Relaxed crystal structures

Ag2ZnSiTe4 (I-42m), relaxed in HSE06+D3:
{"group": "I-42m", "cell": {"a": 5.976, "c": 12.774}, "sites": [["Ag", "4d", 0, 0.5, 0.25], ["Zn", "2a", 0, 0, 0], ["Si", "2b", 0, 0, 0.5], ["Te", "8i", 0.2394, 0.2394, 0.3842]]}
